Relaxed structures from a DFT study of interstitial H near the interface of HfO2/SiO2 on Si0.75Ge0.25(001) strained to Si

They can include metastable forms and reference structures, such as a clean host or a free molecule. Learned potentials proposed many of the starting structures, and made any amorphous part.

A periodic cell (Ge44H9Hf66O260Si200, charge +1), relaxed in HSE06:
579
Lattice="10.8885 10.8885 0 -10.8885 10.8885 0 1.0626 -0.3853 38.1647" pbc="T T T"
O -2.609 8.2 0.138
O 2.836 13.675 0.102
O -2.573 19.034 0.134
Si 1.491 1.927 0.246
Si -1.43 9.311 0.228
Si -6.824 9.482 0.25
Si 4.038 14.773 0.227
Si -1.421 20.181 0.188
Si 4.007 9.392 0.255
Si 1.588 12.663 0.344
Si 2.003 18.015 0.291
Si -3.708 7.038 0.403
Si -3.678 17.879 0.393
Si -1.8 3.61 0.493
Si 1.913 7.145 0.464
Si -3.368 12.733 0.535
Si 7.472 12.707 0.496
Si -1.735 14.496 0.508
H -5.847 14.553 0.848
Ge -8.03 11.141 1.448
Ge 2.815 10.965 1.545
Si 0.256 19.096 1.497
Si 0.149 8.19 1.576
Ge 5.58 8.215 1.586
Ge -5.326 8.253 1.622
Si 8.495 10.957 1.63
Si 5.658 13.686 1.621
Si 3.066 16.441 1.625
Ge -2.624 5.432 1.739
Si -2.366 10.978 1.659
Ge -0.016 2.779 1.789
Si 3.019 5.595 1.759
Si -5.099 13.672 1.796
Ge 0.074 13.686 1.784
Ge -2.559 16.318 1.753
Si -9.349 9.655 2.899
Si 4.287 12.278 2.94
Ge 1.515 4.202 3.022
Si -1.117 6.786 3.002
Si 1.528 9.542 2.99
Ge -3.874 9.649 2.975
Ge 6.996 9.64 2.96
Si -6.587 12.309 2.975
Ge 1.563 15.15 2.999
Si -1.054 17.732 2.957
Si -4.001 4.125 3.139
Si -6.564 6.857 3.097
Si 4.398 6.859 3.131
Si -1.167 1.304 3.194
Si -1.097 12.211 3.191
Si -3.875 15.035 3.231
Si -7.983 8.287 4.326
Ge -2.488 19.08 4.336
Si -2.569 2.749 4.432
Ge 2.932 2.769 4.384
Ge -2.504 8.188 4.367
Si 2.921 8.216 4.383
Si -5.27 10.963 4.391
Si 5.601 10.955 4.378
Ge 2.929 13.653 4.351
Si 0.208 16.444 4.439
Si -5.258 5.519 4.511
Si 0.185 5.522 4.463
Si -10.625 10.887 4.462
Si 0.266 10.865 4.489
Si -2.482 13.628 4.485
Si 5.679 5.507 4.55
Si 1.572 17.813 5.726
Si 1.578 1.401 5.816
Si -1.175 4.114 5.794
Si 4.262 4.145 5.796
Si -3.864 6.857 5.834
Si 1.565 6.875 5.759
Si 7.056 6.878 5.844
Si -1.149 9.544 5.779
Si -6.607 9.585 5.768
Si 4.285 9.577 5.779
Si 9.744 9.555 5.757
Si -3.904 12.292 5.763
Si 1.595 12.287 5.81
Si 6.959 12.286 5.755
Si -1.117 15.028 5.811
Si 4.251 15.029 5.777
Ge -2.531 10.919 7.144
Ge 8.357 10.925 7.126
Ge 5.601 13.642 7.146
Ge 2.899 16.42 7.141
Si 0.2 2.762 7.171
Si -2.494 5.5 7.18
Ge 2.904 5.512 7.172
Si -5.242 8.228 7.17
Ge 0.18 8.175 7.176
Si 5.66 8.232 7.179
Si -7.927 10.963 7.171
Si 2.964 10.959 7.175
Ge -5.273 13.64 7.153
Si 0.229 13.653 7.178
Si -2.472 16.394 7.185
Ge 0.178 19.075 7.165
Si -1.158 1.396 8.526
Ge -3.901 4.147 8.548
Si -6.576 6.848 8.539
Si 4.319 6.851 8.546
Ge -9.326 9.601 8.545
Ge 1.565 9.598 8.548
Si -1.149 12.289 8.524
Ge -3.889 15.043 8.549
Si 1.554 15.037 8.548
Si 1.537 4.134 8.552
Si -1.17 6.824 8.599
Si -3.884 9.564 8.562
Si 7.013 9.574 8.562
Si -6.598 12.29 8.587
Si 4.291 12.291 8.59
Si -1.159 17.723 8.601
Si 2.942 2.822 9.901
Si -5.268 5.5 9.947
Si 5.626 5.5 9.949
Si -2.533 8.211 9.941
Si 8.36 8.216 9.942
Si -5.201 10.944 9.934
Si 0.142 10.922 9.914
Si 5.691 10.948 9.936
Si 11.028 10.921 9.913
Si 2.949 13.718 9.901
Ge -2.535 2.724 9.953
Si 0.202 5.475 9.953
Ge -7.93 8.201 9.954
Ge 2.962 8.202 9.959
Ge -2.529 13.614 9.952
Si 0.209 16.366 9.951
Si 1.547 1.424 11.127
Si 1.55 12.317 11.123
Si -1.19 4.139 11.283
Si 1.558 6.833 11.328
Si -3.91 6.858 11.279
Si 6.982 6.862 11.278
Si -6.516 9.583 11.283
Si -1.2 9.571 11.349
Si 4.376 9.586 11.285
Si -1.185 15.03 11.281
Si 1.559 17.722 11.33
Si 4.302 4.141 11.355
Si 9.69 9.573 11.352
Si -3.891 12.256 11.396
Si 6.997 12.258 11.402
Si 4.305 15.03 11.36
Ge 0.165 2.682 12.543
Ge -7.936 11.018 12.498
Ge 2.954 11.022 12.497
Ge 0.167 13.571 12.543
Ge -2.565 5.502 12.685
Si 2.971 5.56 12.704
Ge -5.206 8.215 12.749
Si 0.199 8.204 12.678
Ge 5.684 8.215 12.75
Ge -2.562 16.392 12.682
Si 2.972 16.449 12.707
Si 0.199 19.093 12.679
Si -2.558 10.887 12.799
Si 8.331 10.887 12.802
Si -5.235 13.645 12.758
Si 5.655 13.647 12.764
Ge 1.558 4.098 13.882
Si -9.248 9.615 13.863
Si 1.641 9.617 13.86
Ge 1.56 14.987 13.883
Si -1.156 6.872 14.07
Si -6.609 12.243 14.065
Si -1.123 12.227 14.057
Si 4.279 12.244 14.068
Si 9.765 12.227 14.06
Si -3.91 15.017 14.144
Si -1.156 17.761 14.07
Si -6.655 6.937 14.185
Si 4.233 6.936 14.183
Si 6.979 15.017 14.152
Ge -3.858 9.544 14.349
Ge 7.031 9.544 14.351
Si 2.63 2.519 15.226
Si 0.012 5.231 15.223
Si 2.63 13.407 15.229
Si 0.012 16.119 15.222
Si 0.543 0.193 15.289
Si -2.19 2.987 15.312
Si -7.638 8.792 15.339
Si 3.251 8.793 15.337
Si 0.542 11.081 15.288
Si -2.191 13.876 15.307
Si -5.05 5.777 15.449
Si 5.838 5.774 15.445
Si -5.842 10.444 15.386
Si 5.047 10.444 15.386
Si -2.642 7.848 15.631
Si 8.246 7.847 15.63
O 1.556 1.395 15.726
O 1.554 12.285 15.726
O -1.088 4.121 15.78
O -1.09 15.01 15.776
O -3.831 6.769 15.886
O 7.057 6.767 15.883
H 0.771 5.839 16.334
H 0.771 16.726 16.335
O 3.053 3.311 16.574
O -2.739 13.108 16.639
O 8.153 13.105 16.645
O 3.054 14.196 16.578
O 0.3 10.256 16.688
O 0.298 21.144 16.688
O 2.468 8.662 16.803
H -5.602 10.874 16.793
H 5.285 10.872 16.794
O 2.467 19.549 16.805
O 5.132 5.395 16.863
O 5.128 16.292 16.866
O -1.993 8.082 17.125
O -1.995 18.969 17.123
Si 1.273 9.375 17.661
Si 1.27 20.262 17.661
Si 2.579 3.393 18.116
Si -3.037 13.604 18.149
Si 2.579 14.281 18.119
O -4.436 14.413 18.074
O 6.453 14.42 18.067
O 1.058 3.991 18.225
O -0.851 5.924 18.168
Si 7.85 13.606 18.152
O 1.058 14.879 18.227
O -0.851 16.811 18.165
Si 5.308 4.645 18.273
Si 5.307 15.537 18.273
Si -1.099 7.511 18.361
O 0.33 8.266 18.363
Si -1.102 18.397 18.36
O 0.327 19.153 18.363
O -1.677 3.484 18.629
O -1.676 14.371 18.625
O -8.229 12.807 18.741
O 2.66 12.808 18.75
O 3.814 4.23 18.78
Si -0.397 4.496 18.801
O -8.928 10.275 18.812
O 1.964 10.276 18.812
O 3.814 15.119 18.782
Si -0.397 15.383 18.801
O -3.404 12.369 19.099
O 7.472 12.379 19.108
O -4.948 5.569 19.447
O 5.941 5.568 19.445
Si -8.839 11.649 19.665
Si 2.052 11.647 19.671
O -1.868 7.755 19.794
O -1.875 18.636 19.791
O 0.543 1.256 20.034
O 0.547 12.138 20.046
O -4.229 10.066 20.122
O 6.652 10.07 20.129
O -0.183 4.714 20.375
Si -3.363 11.426 20.396
Si 7.52 11.429 20.401
O -0.186 15.602 20.374
O -1.774 11.127 20.618
O 9.11 11.132 20.612
Si -4.518 5.177 20.96
O -7.977 11.463 21.011
O 2.916 11.459 21.016
Si -4.52 16.068 20.959
Si -0.51 1.017 21.207
O -3.079 4.521 21.243
Si -0.509 11.903 21.218
O -3.082 15.413 21.247
Si -1.702 7.979 21.393
Hf -4.9 8.782 21.44
Si -1.705 18.865 21.388
Hf 5.983 8.788 21.45
O -5.628 15.044 21.587
O 5.264 15.041 21.588
O -4.525 6.646 21.666
O 6.359 6.649 21.664
O 3.232 5.754 21.835
O -0.546 8.934 21.8
O -3.837 12.096 21.778
O 7.049 12.093 21.788
O 3.234 16.64 21.826
O -0.548 19.824 21.783
Hf -1.19 4.452 21.982
Hf -1.191 15.337 21.984
O -0.867 2.399 22.054
O -6.74 8.216 22.053
O 4.144 8.219 22.053
O -0.864 13.287 22.059
O -1.589 6.56 22.229
O -3.054 8.546 22.199
O 7.834 8.546 22.199
O -1.586 17.45 22.23
O 2.834 3.143 22.324
Si 3.872 4.361 22.35
O 1.548 7.7 22.323
O 2.841 14.027 22.325
Si 3.874 15.25 22.348
O 1.549 18.587 22.305
O 0.157 0.27 22.483
Si 3.006 7.181 22.54
O 0.151 11.156 22.498
Si 3.006 18.067 22.531
O -5.475 10.238 22.726
O 5.403 10.246 22.736
Hf -7.774 11.914 22.92
Hf 3.124 11.915 22.923
O 0.375 4.8 23.306
Hf 0.694 9.229 23.303
O 0.378 15.68 23.308
Hf 0.691 20.114 23.287
O -8.301 9.95 23.433
O 2.591 9.955 23.448
Hf -3.327 6.619 23.486
Hf -3.328 17.508 23.483
Hf -4.32 11.721 23.666
Hf 6.566 11.724 23.678
O -6.015 12.804 23.715
O 4.873 12.804 23.739
O 1.572 1.812 23.877
O 1.58 12.699 23.881
O 3.83 4.584 24.007
O -4.431 4.99 23.985
O 3.829 15.478 24.004
O -4.433 15.883 23.988
Hf -0.465 1.533 24.097
O -2.046 4.853 24.108
Hf -0.458 12.418 24.111
O -2.047 15.737 24.101
O 3.337 7.197 24.213
O -5.02 7.587 24.217
O 5.867 7.591 24.214
O -2.489 12.851 24.158
O 8.392 12.859 24.157
O 3.335 18.085 24.204
Hf 1.83 3.821 24.327
Hf -6.453 9.176 24.274
Hf 4.436 9.181 24.292
Hf 1.836 14.708 24.331
O 0.566 7.82 24.835
O 0.564 18.703 24.816
Hf -0.474 6.021 24.887
O -2.168 7.425 24.94
O -0.24 10.603 24.907
O 10.626 10.6 24.88
Hf -0.475 16.908 24.881
O -2.174 18.31 24.94
O -4.675 10.137 25.042
O 6.213 10.139 25.05
Hf 5.025 5.902 25.151
O -7.189 11.202 25.221
Hf -3.401 14.477 25.167
Hf 7.488 14.482 25.173
Hf 5.03 16.786 25.152
O 3.704 11.197 25.254
O 0.099 3.055 25.407
O 0.11 13.938 25.419
O 1.364 5.469 25.615
O 1.364 16.358 25.613
O 6.563 12.548 25.687
O -4.332 12.551 25.667
Hf -6.368 13.061 25.839
Hf 4.525 13.055 25.872
O 2.698 2.993 26.044
O 2.704 13.883 26.051
O -5.315 14.879 26.093
O 5.574 14.877 26.093
Hf 2.143 7.299 26.18
O -7.19 8.759 26.179
O 3.698 8.752 26.195
Hf 2.147 18.187 26.166
O -4.191 6.242 26.487
O 6.682 6.257 26.49
O 3.741 6.005 26.678
O -2.275 9.747 26.678
O 8.603 9.744 26.674
O 3.746 16.897 26.674
O -1.107 5.983 26.768
O -1.114 16.864 26.759
Hf -2.588 7.555 26.938
Hf 8.291 7.56 26.935
Hf 10.521 10.416 26.933
Hf -4.064 10.61 26.898
Hf 6.826 10.629 26.907
O 1.445 0.757 27.003
Hf -0.359 10.409 26.96
O 1.462 11.644 27.047
O 1.268 19.99 27.025
O -2.912 3.732 27.071
O 1.278 9.103 27.056
Hf 3.021 10.447 27.091
Hf -7.881 10.453 27.059
O -2.91 14.622 27.061
O -0.953 12.325 27.202
O 9.916 12.331 27.19
Hf 0.921 2.696 27.3
Hf 0.933 13.582 27.309
O -6.21 11.778 27.489
O 4.689 11.77 27.523
O -4.368 8.787 27.714
O 6.498 8.811 27.725
Hf -4.39 15.79 28.046
Hf -4.386 4.894 28.054
O 1.922 6.874 28.239
O -0.916 7.909 28.199
O 1.931 17.767 28.226
O -0.928 18.791 28.179
O -3.632 12.008 28.311
O 7.254 12.006 28.346
O -0.513 3.898 28.356
O -0.508 14.774 28.356
O 2.225 3.764 28.474
Hf -2.022 13.363 28.527
Hf 8.866 13.369 28.535
O 2.231 14.648 28.487
O 4.898 14.545 28.628
O -6 14.563 28.627
Hf 3.366 5.447 28.655
O -2.872 6.156 28.71
Hf 3.37 16.337 28.657
O -2.876 17.037 28.701
Hf -0.938 5.839 28.912
Hf -0.943 16.719 28.894
O -5.671 6.37 29.01
O 5.201 6.381 29.011
O -8.141 9.694 29.028
O 10.599 10.304 29.011
O 2.769 9.682 29.064
O -0.272 10.307 29.052
Hf 0.811 19.372 29.126
Hf 0.821 8.489 29.157
Hf -5.308 12.75 29.305
Hf 5.586 12.75 29.358
O 0.887 1.84 29.496
Hf 5.761 8.314 29.547
O -3.602 14.331 29.543
Hf -5.071 8.294 29.552
O 0.905 12.727 29.563
O 7.289 14.333 29.568
O -5.475 10.438 29.76
O 5.396 10.454 29.823
O -7.168 12.362 30.026
O 3.724 12.367 30.07
Hf 2.328 2.922 30.335
O 0.171 6.912 30.301
O 0.163 17.788 30.265
O -1.65 12.719 30.424
O 9.25 12.741 30.43
Hf 2.352 13.831 30.365
O 2.865 5.084 30.547
O 7.369 8.181 30.535
O 2.895 15.963 30.544
O -3.458 8.225 30.554
Hf -7.256 10.329 30.646
Hf 3.61 10.343 30.704
Hf 10.863 11.338 30.726
Hf -0.014 11.349 30.772
O -1.345 4.633 30.905
O -1.353 15.492 30.91
O -6.445 8.448 31.038
O 0.848 20.21 31.033
O 4.42 8.451 31.084
O 0.88 9.325 31.079
O -5.038 13.313 31.342
O 5.842 13.369 31.403
Hf -2.972 14.095 31.528
Hf 7.917 14.098 31.557
O 1.915 0.808 31.711
O 1.054 3.636 31.822
O 1.953 11.671 31.786
O 1.058 14.539 31.83
Si -0.307 4.456 32.116
Si -3.152 8.416 32.125
Si 7.703 8.37 32.099
Si -0.314 15.345 32.125
O 3.49 3.324 32.172
O 3.496 14.241 32.238
O -3.818 15.779 32.215
O -3.797 4.903 32.254
Hf 0.29 7.814 32.322
Hf 0.257 18.714 32.287
O -1.69 7.874 32.431
O 9.855 10.956 32.43
O 2.398 18.059 32.399
O -1.734 18.686 32.364
O 2.424 7.156 32.461
O 7.448 9.909 32.489
O -3.421 9.953 32.52
O -1.018 11.007 32.505
Hf 2.527 5.131 32.605
Si -6.084 13.4 32.58
Hf 2.497 16.038 32.62
Si 4.824 13.458 32.676
O 0.372 5.752 32.792
O -7.713 9.777 32.798
O -3.103 12.604 32.806
O 7.789 12.558 32.79
O 0.345 16.662 32.77
O 6.489 7.548 32.913
O -4.361 7.58 32.911
O 3.233 9.789 32.913
O -6.669 11.928 32.963
O 4.255 11.972 33.044
O 4.735 5.889 33.089
Hf -6.83 7.912 33.093
Hf 4.094 7.908 33.115
Si 8.389 11.101 33.083
Si -2.501 11.154 33.129
Si -8.186 11.29 33.089
O 4.764 16.823 33.127
O -1.148 3.552 33.211
Si 6.383 5.893 33.235
Si 2.753 11.316 33.175
O -1.116 14.445 33.243
Si -4.476 5.934 33.256
O -5.481 14.125 33.898
O 5.429 14.171 34.011
O 0.288 19.582 34.073
O 0.474 8.55 34.168
O 1.857 0.678 34.4
O 1.927 11.641 34.486
O 2.491 5.104 34.623
O 2.442 16.097 34.583
O -3.687 16.687 34.645
O -3.631 5.861 34.654
O 8.237 10.917 34.709
O -2.728 11.007 34.753
Si -0.937 3.372 34.861
Si -0.896 14.316 34.895
O 3.564 7.482 35.042
O 3.413 18.514 34.957
O 0.585 2.809 35.176
O 0.624 13.755 35.237
O 3.43 2.408 35.371
O -1.238 4.84 35.445
O 8.758 13.35 35.407
Si -5.872 13.714 35.419
O -1.234 15.798 35.428
O -1.635 18.343 35.399
Si 1.891 1.851 35.515
O -1.462 7.369 35.471
O -2.087 13.408 35.461
O 3.478 13.409 35.496
Si 5.101 13.658 35.536
Si -0.14 19.02 35.511
Si -2.345 6.023 35.636
Si 2.576 6.346 35.623
Si 0.027 8.032 35.612
Si 1.952 12.826 35.6
Si -2.393 16.932 35.609
Si 2.444 17.357 35.589
Si 7.775 12.089 35.714
O 6.166 12.418 35.674
Si -3.122 12.197 35.77
O -4.716 12.629 35.786
O 0.936 17.876 35.883
O 1.139 6.919 36.099
O 5.092 4.076 36.474
O 0.025 9.158 36.812
O 5.441 14.655 36.784
O -0.096 20.1 36.757
O 1.792 1.188 36.987
O -2.999 5.99 37.12
O 1.857 12.144 37.064
O 2.868 16.812 37.064
O -3.016 16.862 37.108
O 3.05 5.655 37.187
H 5.681 9.538 37.176
H -5.096 9.599 37.184
O 8.092 11.652 37.227
H -0.189 3.63 37.349
O -2.825 11.72 37.274
H -0.177 14.544 37.354
Si 4.126 4.319 37.762
O 3.407 2.898 38.013
O 3.919 7.908 37.975
O -6.892 8.001 37.993
